Relaxed structures: Sc3Ir on amorphous Al2O3

The learned potential PET-MAD made the oxide and the electrode by melting and quenching. DFT then relaxed the atoms toward forces of 0.1 eV/Å.

A periodic stack of oxide and electrode (Al58Ir14O87Sc40), relaxed in r2SCAN:
199
Lattice="10.5 0 0 0 10.5 0 0 0 27.4187" pbc="T T T"
O 0.668 7.126 0.199
O 4.318 10.463 0.281
Al 8.409 0.002 0.406
O 8.478 8.705 0.433
O 8.668 2.603 0.48
Al 1.363 3.29 0.469
O 6.15 6.964 0.513
O 8.915 6.217 0.612
O 3.145 2.817 0.699
Al 4.432 1.575 0.845
O 1.655 9.839 1.047
O 0.09 4.394 1.115
Al 4.793 6.046 1.252
O 0.795 1.79 1.397
Al 10.469 6.078 1.534
O 3.07 6.408 1.523
Al 7.359 7.778 1.494
O 8.042 0.638 2.018
Al 8.509 2.357 2.24
O 5.413 1.565 2.312
O 6.533 9.019 2.436
O 7.342 3.65 2.661
O 5.369 5.33 2.674
Al 1.863 9.804 2.8
Al 6.503 0.209 3.03
O 7.583 6.896 2.98
O 0.664 6.521 3.078
Al 0.727 1.592 3.195
Al 2.461 6.789 3.186
O 2.448 0.866 3.429
O 9.764 2.587 3.402
O 2.657 8.448 3.407
O 0.18 10.279 3.39
Al 5.962 2.827 3.458
Al 7.575 5.236 3.477
Al 6.484 8.178 4.136
O 7.063 1.592 4.213
O 9.208 5.088 4.18
Al 4.896 5.414 4.346
O 3.058 5.64 4.426
O 4.722 3.522 4.492
O 5.79 9.891 4.504
Al 10.322 6.358 4.704
O 5.071 7.2 4.822
O 1.062 2.322 4.948
Al 10.134 3.561 4.935
O 6.631 5.048 4.955
Al 10.402 9.693 5.017
Al 2.318 1.072 5.213
O 7.698 8.029 5.369
O 0.159 7.943 5.466
O 0.652 5.053 5.635
Al 7.973 1.359 5.745
O 1.545 10.051 5.748
O 8.657 3.043 5.948
Al 5.269 0.072 6.012
O 9.183 0.056 5.961
O 3.939 1.356 5.956
Al 2.343 5.327 6.078
Al 4.491 3.066 6.183
Al 7.403 4.323 6.373
Al 4.489 7.653 6.478
O 6.649 0.831 6.805
O 2.748 7.022 6.773
O 4.324 9.361 6.838
O 3.196 4.014 6.865
Al 7.522 7.374 6.937
Al 1.378 8.555 6.853
O 6.017 3.411 7.01
O 8.206 5.699 7.146
O 5.824 7.018 7.448
Al 9.32 9.933 7.832
O 8.23 8.508 8.088
Sc 3.276 10.353 8.475
Sc 6.482 2.035 8.555
Sc 9.244 5.162 8.841
Sc 2.981 3.183 9.063
Sc 2.485 7.212 9.149
Ir 0.932 9.369 9.13
Sc 5.844 6.302 9.413
Sc 10.284 1.617 9.556
Sc 8.527 8.302 10.139
Ir 8.289 3.373 10.304
Ir 3.589 5.217 10.342
Ir 4.683 1.285 10.404
Sc 4.998 9.209 10.774
Sc 0.949 4.864 10.891
Sc 7.59 1.014 11.25
Sc 5.668 3.772 11.166
Sc 2.231 0.422 11.435
Ir 9.871 10.267 11.568
Sc 0.777 7.984 11.746
Ir 6.435 7.337 11.763
Sc 8.455 5.595 12.009
Sc 10.074 2.597 12.448
Sc 3.684 6.511 12.453
Sc 2.827 3.324 12.738
Sc 5.232 1.499 13.227
Sc 7.928 9.01 13.258
Ir 0.581 4.868 13.455
Sc 4.706 8.89 13.893
Sc 0.364 10.309 14.013
Ir 2.174 8.234 14.084
Ir 2.915 0.895 14.183
Sc 5.687 4.763 14.323
Sc 10.325 7.423 14.932
Sc 8.198 1.489 14.983
Sc 8.936 4.505 15.099
Sc 1.044 2.685 15.24
Sc 2.445 5.618 15.291
Ir 8.522 9.339 15.884
Sc 6.064 10.362 15.991
Sc 4.109 2.34 16.138
Sc 6.985 7.001 16.055
Ir 4.324 7.486 16.294
Sc 2.774 9.7 16.255
Ir 6.545 3.456 16.367
Ir 0.01 5.684 16.902
Ir 9.397 2.693 17.076
Sc 10.177 0.349 17.302
Sc 4.882 5.21 17.599
Sc 2.035 7.099 17.806
Sc 9.393 7.834 17.947
Sc 1.084 3.687 18.086
Sc 5.543 8.663 18.225
Sc 8.375 4.745 18.304
Sc 6.92 1.878 18.351
Al 6.564 6.331 19.663
O 4.879 5.688 19.808
O 2.096 6.807 19.808
O 9.697 7.945 20.03
O 6.277 2.091 20.354
O 7.912 5.432 20.403
O 6.667 7.99 20.483
Al 3.495 6.23 20.719
Al 0.64 7.172 20.744
Al 8.405 8.448 21.119
Al 6.92 0.769 21.436
O 8.157 10.108 21.405
O 0.098 5.589 21.503
O 3.993 7.658 21.684
Al 5.84 3.141 21.795
Al 5.523 8.479 21.782
Al 8.859 5.53 21.887
O 5.405 10.252 21.947
O 2.697 5.538 22.167
O 1.175 8.033 22.196
O 4.338 2.4 22.542
O 5.856 4.72 22.51
O 8.91 7.372 22.559
O 7.064 2.06 22.66
Al 1.125 5.153 22.902
Al 4.321 0.637 23.016
O 8.836 4.29 23.062
Al 2.704 7.279 23.057
O 6.337 7.676 23.105
O 2.607 0.962 23.515
Al 2.864 2.766 23.562
Al 5.676 6.035 23.589
Al 10.417 7.804 23.641
O 1.287 3.562 23.709
Al 8.163 2.883 23.766
O 3.125 8.86 24.047
O 1.139 6.517 24.074
O 0.204 9.595 24.149
O 4.096 6.543 24.229
O 9.501 1.816 24.41
Al 1.896 10.093 24.386
Al 7.451 7.914 24.54
O 5.188 0.72 24.606
O 7.855 9.789 24.6
Al 9.42 0.088 24.913
O 3.792 3.269 25.014
O 6.764 6.214 25.029
Al 5.311 2.395 25.115
O 6.992 2.863 25.108
Al 0.155 3.081 25.09
O 9.187 7.625 25.205
Al 4.216 7.994 25.196
O 5.818 8.624 25.534
Al 6.387 10.262 25.511
O 9.715 4.3 25.809
O 2.009 10.38 26.097
O 1.042 2.305 26.392
Al 6.385 5.734 26.649
O 9.809 0.128 26.706
Al 3.685 3.847 26.734
O 3.231 7.87 26.674
O 7.127 0.705 26.805
O 5.303 2.528 26.942
Al 7.157 2.624 26.91
O 2.152 4.764 26.885
Al 9.538 7.54 26.925
O 4.711 5.231 27.061
O 7.288 4.402 27.204
Al 0.902 0.704 27.337
Al 2.283 6.47 27.291
Al 2.952 9.524 27.332
Al 9.077 4.384 27.403

A periodic stack of oxide and electrode (Al58Ir14O87Sc40), relaxed in r2SCAN:
199
Lattice="10.5 0 0 0 10.5 0 0 0 26.2786" pbc="T T T"
O 7.372 2.58 0.316
O 2.536 1.585 0.368
Al 8.517 1.255 0.692
O 6.91 7.587 0.669
O 2.174 9.635 0.75
Al 2.148 7.885 0.993
O 4.111 7.799 1.081
Al 0.317 9.954 1.141
O 0.307 3.177 1.248
O 5.289 3.62 1.225
Al 7.045 4.174 1.383
Al 1.474 4.658 1.483
Al 2.735 0.499 1.841
O 0.398 8.252 1.79
O 2.052 6.417 2.014
O 9.133 0.401 2.075
O 10.399 5.274 2.322
Al 7.301 7.194 2.442
O 1.101 0.492 2.508
O 6.757 5.554 2.528
Al 9.757 3.665 2.592
O 2.757 4.216 2.648
Al 4.271 3.364 2.695
O 8.004 3.517 2.715
Al 4.432 8.124 2.787
Al 0.096 6.942 2.901
O 3.793 1.667 2.962
O 3.719 9.704 3.027
O 6.184 8.352 3.186
O 8.827 7.278 3.395
Al 10.184 0.84 3.452
Al 2.555 5.708 3.7
O 10.082 2.571 3.941
O 4.044 6.747 3.89
O 5.193 3.997 4.136
Al 4.187 0.46 4.203
Al 7.064 4.503 4.151
O 1.115 6.631 4.365
O 5.973 0.366 4.538
Al 6.452 9.191 4.731
O 9.909 10.356 4.784
O 8.938 4.949 4.938
O 2.478 4.506 5.128
O 6.824 6.17 5.073
Al 8.563 6.752 5.146
Al 5.138 6.627 5.325
O 7.504 2.862 5.397
Al 9.245 3.247 5.387
O 3.385 0.05 5.747
O 5.186 8.393 5.727
O 7.802 8.722 5.736
Al 4.098 3.905 5.751
Al 6.388 1.572 5.851
O 4.748 2.24 5.992
Al 1.077 6.937 6.122
O 9.929 7.612 6.109
Al 9.477 9.393 6.077
Al 1.416 4.005 6.525
O 4.576 5.459 6.505
O 2.578 7.706 6.536
O 10.489 2.908 6.601
Al 3.737 9.031 6.786
Al 3.444 1.36 7.049
O 2.827 3.152 7.148
O 6.609 0.516 7.237
O 1.132 5.575 7.316
O 9.783 10.332 7.549
Sc 6.737 8.926 7.753
Al 10.495 1.526 8.148
Sc 3.534 6.356 8.09
Sc 5.717 0.89 9.043
Ir 4.664 8.676 9.095
Sc 2.726 2.819 9.289
Sc 9.562 9.359 9.37
Sc 2.676 10.254 9.43
Sc 0.713 5.544 9.591
Sc 7.879 4.077 9.963
Ir 10.006 2.9 10.232
Ir 3.306 4.984 10.533
Ir 7.217 9.054 10.518
Sc 5.838 6.701 10.885
Sc 3.047 7.498 10.931
Ir 0.679 8.213 10.946
Sc 0.562 0.818 11.27
Sc 7.888 0.923 11.502
Sc 5.326 3.119 11.475
Sc 8.915 6.907 11.55
Ir 3.13 1.376 11.648
Sc 4.991 9.938 11.734
Sc 1.61 3.584 12.035
Ir 7.074 5.126 12.608
Sc 9.123 3.529 12.809
Ir 9.718 9.738 12.776
Sc 1.067 6.603 13.076
Sc 4.037 5.252 13.243
Sc 7.266 8.717 13.229
Ir 5.88 1.278 13.441
Sc 2.235 9.578 13.374
Ir 4.278 7.905 13.481
Sc 3.463 2.064 14.249
Sc 0.461 1.198 14.51
Sc 8.059 0.729 14.841
Sc 6.358 3.505 14.786
Sc 6.035 6.67 14.918
Sc 8.885 5.594 14.953
Sc 10.041 8.534 14.952
Sc 4.906 9.934 15.247
Sc 1.263 4.262 15.479
Sc 2.973 7.211 15.758
Ir 9.274 2.879 15.888
Ir 3.953 4.609 15.975
Ir 2.48 0.273 16.221
Ir 0.32 6.599 16.702
Sc 3.734 2.373 17.304
Sc 8.149 7.74 17.264
Sc 1.032 8.893 17.649
Sc 0.364 1.526 17.659
Sc 7.388 2.367 17.668
Sc 5.735 5.36 17.709
Sc 9.402 4.922 18.074
Sc 2.378 5.216 18.189
Al 3.589 9.881 18.287
O 10.283 10.172 18.887
O 7.496 0.759 19.013
O 5.191 2.157 18.982
O 7.936 8.492 19.142
O 2.699 3.149 19.213
O 2.277 9.322 19.377
Al 8.627 10.023 19.526
O 4.801 4.871 19.624
O 4.85 9.985 19.749
O 0.268 1.996 19.769
Al 5.967 0.86 19.872
Al 9.201 2.923 19.917
Al 4.271 3.24 19.999
Al 7.836 6.923 20.088
Al 1.227 3.465 20.264
Al 0.914 9.902 20.277
O 5.757 7.32 20.37
Sc 0.351 6.282 20.608
O 2.165 5.083 20.93
Al 5.603 5.703 20.924
O 0.175 8.375 20.867
Al 4.858 8.686 20.951
O 7.259 5.306 21.068
O 8.745 10.288 21.3
O 6.325 1.454 21.472
O 8.648 2.778 21.662
O 4.206 3.138 21.785
O 8.215 7.591 21.788
O 1.311 0.056 21.92
O 1.101 2.977 22.092
Al 8.454 4.525 22.057
O 3.438 8.647 22.086
Al 3.321 4.669 22.227
Al 9.496 8.793 22.196
Al 8.063 1.177 22.357
O 10.061 5.278 22.374
O 5.827 9.08 22.423
O 4.864 5.557 22.527
Al 0.758 1.443 22.918
Al 5.384 2.063 22.926
Al 1.918 9.147 22.866
Al 7.153 8.145 23.095
Al 0.721 4.278 23.246
O 0.464 8.27 23.331
O 9.63 0.929 23.428
O 4.27 0.82 23.497
Al 4.383 9.516 23.469
O 2.309 5.029 23.622
O 7.679 4.579 23.677
O 6.877 1.216 23.784
O 8.471 9.117 23.753
Al 5.849 5.215 24.05
O 6.751 6.9 24.343
O 2.769 9.638 24.335
O 1.697 1.742 24.374
O 5.356 3.458 24.394
O 10.363 3.719 24.7
Al 9.287 10.377 24.876
Al 8.926 4.659 24.951
Al 0.267 7.712 24.997
O 5.399 9.094 24.961
Al 6.292 0.169 25.121
Al 3.119 0.832 25.075
O 9.49 6.469 25.131
Al 2.8 5.616 25.247
O 4.559 6.08 25.239
O 1.811 7.085 25.637
Al 7.876 6.806 25.737
O 10.237 9.171 25.793
O 4.984 1.072 25.917
O 7.805 10.489 25.947
Al 0.991 2.458 25.99
Al 5.629 2.686 26.019
Al 5.244 7.62 26.014
O 10.102 1.146 26.078
O 2.114 4.331 26.167
O 7.777 5.091 26.273

A periodic stack of oxide and electrode (Al58Ir14O87Sc40), relaxed in r2SCAN:
199
Lattice="10.5 0 0 0 10.5 0 0 0 27.692" pbc="T T T"
O 0.69 0.098 0.294
O 6.424 0.34 0.326
O 8.662 2.04 0.345
O 6.119 7.723 0.416
Al 7.03 9.177 0.663
Al 6.916 6.223 0.777
Al 9.809 7.551 0.83
Al 10.178 1.395 0.932
Al 1.901 9.437 1.161
Al 3.894 6.352 1.318
Al 2.752 1.841 1.427
O 5.47 5.349 1.447
Al 7.523 1.148 1.711
O 0.828 8.081 1.728
O 8.436 6.758 1.773
O 1.012 2.135 1.968
O 3.719 3.125 2.077
O 2.765 0.181 2.158
O 6.582 2.51 2.273
O 2.617 5.476 2.304
O 7.337 9.79 2.315
O 9.275 0.915 2.396
Al 5.403 3.745 2.359
O 3.569 7.796 2.375
Al 1.632 6.856 2.925
O 0.085 6.043 3.395
Al 8.828 6.393 3.446
Al 0.022 1.416 3.464
Al 3.023 4.063 3.454
Al 2.658 0.459 3.917
O 4.752 4.481 3.898
Al 7.341 9.293 4
Al 3.962 8.084 4.125
O 0.923 0.143 4.341
O 8.577 4.887 4.278
O 3.165 2.077 4.373
Al 10.464 4.497 4.407
O 5.75 8.653 4.426
O 10.301 2.692 4.538
O 2.148 7.52 4.483
O 8.261 7.72 4.456
O 1.794 4.455 4.665
O 3.527 9.753 4.773
O 7.877 0.109 5.005
Al 5.018 5.198 5.516
O 4.499 6.925 5.581
Al 4.031 2.313 5.907
Al 0.393 9.971 5.992
O 10.078 4.464 6.146
Al 8.187 4.586 6.066
Al 1.411 7.52 6.096
O 10.234 8.285 6.054
Al 7.297 1.247 6.171
O 6.564 5.131 6.161
Al 5.661 8.197 6.164
O 5.61 1.705 6.254
O 3.892 4.051 6.316
Al 8.649 7.529 6.254
Al 10.141 2.613 6.401
O 8.28 2.724 6.464
Al 2.148 4.408 6.489
Al 3.356 9.928 6.53
O 1.842 9.146 6.742
O 0.014 0.907 6.86
O 7.251 8.363 6.91
O 3.213 1.118 7.007
O 1.603 6.063 6.993
O 4.822 9.352 7.207
O 8.72 6.076 7.289
O 7.346 0.515 7.85
Sc 0.103 4.885 8.127
Sc 5.132 0.829 8.273
Sc 1.6 1.826 8.348
Al 7.377 9.302 8.51
Sc 8.635 1.901 8.964
Sc 7.933 6.028 9.354
Sc 2.814 4.128 10.207
Ir 3.867 1.664 10.407
Sc 1.358 7.041 10.511
Sc 4.967 7.329 10.584
Ir 7.373 8.306 10.624
Ir 0.164 4.79 10.701
Sc 6.052 3.113 10.791
Sc 9.517 9.71 10.869
Sc 2.532 10.032 11.204
Sc 0.329 2.104 11.349
Sc 6.039 0.033 11.488
Ir 8.206 1.517 11.541
Ir 6.65 5.588 11.609
Sc 9.083 6.672 12.178
Ir 3.177 7.569 12.498
Sc 3.196 2.154 12.933
Sc 8.226 3.808 12.886
Sc 1.499 5.139 12.949
Sc 4.713 5.123 13.2
Ir 1.129 0.398 13.303
Sc 6.461 7.922 13.429
Sc 0.833 8.312 13.388
Sc 8.694 10.431 13.794
Sc 3.904 9.779 14.126
Sc 6.197 1.834 14.44
Ir 9.882 4.945 14.546
Ir 6.91 5.576 14.707
Sc 0.312 2.467 14.792
Ir 2.812 3.883 14.913
Sc 3.031 6.948 15.273
Sc 9.105 7.143 15.463
Ir 6.299 9.899 15.49
Sc 1.021 10.044 15.863
Ir 8.633 1.429 16.003
Sc 3.383 1.549 16.291
Sc 4.979 4.403 16.261
Sc 8.235 4.02 16.495
Sc 6.012 7.401 16.475
Sc 1.069 4.959 16.587
Ir 3.676 9.147 16.701
Ir 1.028 7.566 16.984
Sc 8.479 9.54 17.047
Sc 6.629 1.378 17.564
Sc 10.105 1.679 18.171
Sc 3.224 6.795 18.509
Sc 9.657 6.731 18.569
Sc 1.964 9.655 18.719
Sc 5.322 9.142 18.822
Sc 6.531 5.485 19.053
O 10.083 0.523 19.972
Al 8.412 10.373 20
Al 8.018 2.763 20.152
O 2.532 0.424 20.322
O 6.615 3.902 20.523
O 2.804 6.426 20.639
O 9.894 6.541 20.629
O 1.08 8.894 20.711
O 7.195 6.454 20.75
O 5.981 9.339 20.81
Al 2.805 8.198 20.947
O 7.555 1.158 21.04
O 4.843 1.615 20.95
Al 0.916 0.326 21.113
Al 8.602 5.43 21.202
Al 3.026 1.885 21.262
O 1.213 2.195 21.281
O 3.531 3.721 21.267
O 9.188 3.706 21.322
O 8.596 8.933 21.288
Al 5.258 3.273 21.39
Al 7.007 8.056 21.426
Al 10.179 8.099 21.4
Al 6.005 0.444 21.549
Al 2.794 5.212 21.873
Al 0.247 3.34 22.116
O 1.072 4.94 22.417
O 3.081 8.285 22.732
O 0.803 10.399 22.837
O 8.715 5.861 22.977
O 0.292 7.702 23.039
O 3.1 1.587 23.093
O 5.532 3.103 23.13
O 6.294 7.616 23.051
O 5.619 0.24 23.24
O 3.959 5.668 23.251
Al 10.484 6.024 23.385
Al 4.457 7.426 23.503
O 0.398 2.675 23.756
Al 1.565 1.131 23.904
Al 1.464 8.813 23.894
Al 4.66 1.694 23.989
Al 7.383 6.506 24.066
Al 4.973 4.426 24.197
O 6.237 5.434 24.725
Al 5.811 9.804 24.772
O 2.254 10.148 24.808
O 0.21 5.402 25.002
O 4.007 3.196 25.063
O 4.672 8.349 25.061
O 2.067 7.389 25.206
O 7.392 9.492 25.31
Al 0.38 3.467 25.352
O 8.525 7.004 25.366
O 5.021 0.728 25.518
O 10.475 9.313 25.517
O 1.395 1.768 25.786
Al 8.839 8.757 25.855
O 9.277 3.74 26.042
Al 2.831 2.808 26.275
Al 9.24 5.59 26.268
Al 1.553 6.036 26.34
Al 3.364 8.027 26.258
Al 1.291 10.264 26.297
O 1.765 4.206 26.413
O 6.277 2.9 26.863
Al 5.407 1.448 27.072
Al 7.894 3.355 27.113
O 0.001 6.415 27.322
O 2.618 9.275 27.258
O 7.878 5.159 27.444
O 3.168 6.574 27.354
O 3.591 1.829 27.543
O 8.723 8.72 27.685

A periodic stack of oxide and electrode (Al58Ir14O87Sc40), relaxed in r2SCAN:
199
Lattice="10.5 0 0 0 10.5 0 0 0 26.287" pbc="T T T"
O 10.498 1.56 0.118
O 7.867 0.612 0.408
Al 4.861 5.306 0.481
Al 7.533 7.076 0.476
O 5.522 3.599 0.6
O 5.8 6.72 0.746
O 8.34 2.931 0.973
O 3.148 5.398 0.963
O 4.503 0.957 1.096
O 3.651 8.742 1.065
Al 2.001 7.782 1.157
O 0.512 6.484 1.304
Al 2.827 10.397 1.325
O 6.812 8.891 1.404
Al 0.626 2.211 1.666
O 1.268 9.349 1.706
Al 6.882 3.44 1.838
Al 5.159 8.256 1.915
Al 8.435 1.215 2.008
O 1.417 3.669 2.106
O 8.318 7.041 2.089
O 2.079 1.274 2.21
Al 2.004 5.323 2.513
O 9.138 10.096 2.459
Al 5.248 1.03 2.729
O 6.829 1.801 2.652
Al 9.926 6.56 2.731
O 2.517 7.043 2.729
Al 8.116 8.717 2.762
O 9.877 1.925 2.908
O 6.558 4.774 2.856
O 5.073 9.828 3.125
Al 0.311 9.484 3.243
Al 2.611 2.722 3.291
O 5.054 7.256 3.415
O 3.158 4.445 3.609
O 9.704 8.054 3.721
O 4.253 2.052 3.773
O 0.46 5.623 3.805
Al 6.268 6.037 3.999
Al 3.22 7.768 4.227
O 1.798 8.867 4.334
O 7.307 8.746 4.351
Al 10.353 1.624 4.608
O 1.518 2.281 4.683
Al 5.758 9.544 4.768
O 10.469 10.38 4.838
O 7.705 6.225 5.125
O 6.163 0.751 5.224
Al 3.69 4.93 5.184
O 2.696 6.41 5.432
Al 8.6 7.8 5.363
Al 4.893 2.145 5.502
O 5.303 5.593 5.503
Al 0.868 6.028 5.499
O 4.283 8.753 5.526
O 9.165 2.26 5.729
Al 0.843 9.109 5.8
O 6.332 3.143 6.048
Al 7.472 1.766 6.126
O 3.605 3.45 6.074
O 10.469 7.493 6.068
Al 2.315 2.252 6.282
O 3.672 1.056 6.405
Al 6.922 5.061 6.541
O 0.73 4.733 6.67
O 8.43 8.727 6.848
Al 3.665 9.867 7.048
Al 10.021 3.392 7.118
O 8.469 4.326 7.12
O 1.871 9.507 7.125
Sc 4.678 7.122 7.17
O 0.905 2.119 7.269
O 7.498 0.773 7.568
Al 7.098 9.447 7.847
Sc 9.23 7.65 8.459
Sc 1.606 5.191 8.686
Ir 6.659 6.75 8.836
Sc 8.112 4.507 9.088
Sc 1.886 8.778 9.125
Sc 1.033 1.655 9.268
Sc 4.625 1.933 9.327
Sc 8.087 1.176 9.46
Ir 3.493 6.831 9.61
Sc 4.883 9.035 9.593
Sc 5.178 4.936 10.03
Ir 7.447 9.203 10.438
Ir 2.547 3.441 10.476
Ir 0.308 6.846 10.571
Ir 3.135 0.413 10.662
Ir 6.741 2.924 10.977
Sc 10.369 4.033 11.035
Sc 9.998 9.493 11.121
Sc 8.187 6.718 11.169
Sc 5.786 0.311 11.916
Sc 2.449 5.725 11.866
Sc 5.515 7.394 12.207
Sc 4.308 2.854 12.328
Sc 2.604 9.012 12.29
Sc 1.338 1.588 12.387
Sc 8.615 1.602 12.406
Sc 7.323 4.338 13.174
Sc 10.334 7.204 13.41
Ir 0.288 9.953 13.591
Sc 7.844 9.276 13.841
Ir 4.921 9.297 13.937
Sc 0.39 4.166 14.509
Sc 3.621 7.247 14.912
Sc 2.849 0.267 15.054
Sc 9.833 1.356 15.09
Sc 6.646 1.668 15.22
Sc 4.403 4.037 15.301
Sc 6.779 6.512 15.321
Ir 8.37 3.8 15.622
Ir 1.225 6.627 15.635
Sc 0.149 9.011 16.015
Ir 1.961 2.501 16.148
Sc 5.596 9.266 16.438
Ir 8.103 8.569 16.507
Sc 9.491 6.08 16.821
Ir 4.819 6.089 17.061
Sc 2.302 4.896 17.208
Sc 10.168 2.972 17.515
Sc 6.676 4.116 17.58
Al 1.448 0.638 17.841
Sc 4.057 2.081 17.802
Sc 2.385 8.082 17.822
Sc 8.322 0.079 18.166
Sc 6.872 7.265 18.528
O 10.315 1.083 18.763
Al 9.928 8.137 18.937
O 8.937 6.542 19.025
O 2.835 0.975 19.083
O 1.184 7.994 19.532
O 7.576 4.076 19.576
O 7.849 1.406 19.828
Al 9.163 4.923 19.804
O 5.048 2.986 19.995
O 8.778 9.134 19.969
Al 9.547 1.658 20.229
O 10.188 3.324 20.222
Al 6.753 2.686 20.349
O 6.174 7.983 20.375
Al 2.922 1.585 20.683
O 0.79 5.766 20.731
O 2.633 3.306 20.822
Al 2.016 7.139 20.896
Al 1.098 4.072 21.015
Al 4.277 4.341 20.959
O 3.453 5.965 21.05
O 3.452 8.414 21.087
Al 7.559 8.753 21.173
Al 4.83 7.176 21.288
O 5.818 5.496 21.452
O 1.769 0.399 21.576
O 8.951 5.385 21.578
O 4.162 0.928 21.85
O 9.497 0.988 21.878
Al 3.233 9.876 21.975
O 6.707 2.174 22.145
Al 7.398 5.888 22.142
Al 0 5.992 22.43
O 7.771 7.562 22.499
O 7.008 9.858 22.482
O 1.2 7.435 22.584
Al 0.47 0.623 22.742
Al 7.852 0.905 22.719
O 4.518 3.805 22.741
O 0.738 4.319 22.718
Al 5.054 2.123 22.883
O 5.242 7.246 23.156
Al 5.17 5.376 23.501
Al 6.624 8.395 23.73
O 3.136 9.356 23.656
O 6.981 5.197 23.79
O 0.945 1.899 23.907
Al 1.567 8.434 24.025
O 9.813 6.128 24.072
O 0.56 9.931 24.077
Al 0.388 3.551 24.218
O 8.31 1.012 24.336
O 4.773 1.478 24.546
O 9.192 3.462 24.702
Al 8.486 5.069 24.669
Al 4.09 10.285 24.855
O 4.264 5.218 25.035
O 5.662 9.531 24.97
Al 1.067 0.746 25.26
O 7.66 8.199 25.303
O 1.025 4.737 25.401
O 1.411 7.581 25.576
Al 8.707 1.974 25.738
O 2.597 0.129 25.833
Al 2.706 4.554 25.761
Al 0.08 6.257 25.792
O 2.892 2.872 25.903
Al 7.071 9.722 26.077
Al 4.47 2.278 26.177
O 8.708 5.842 26.213
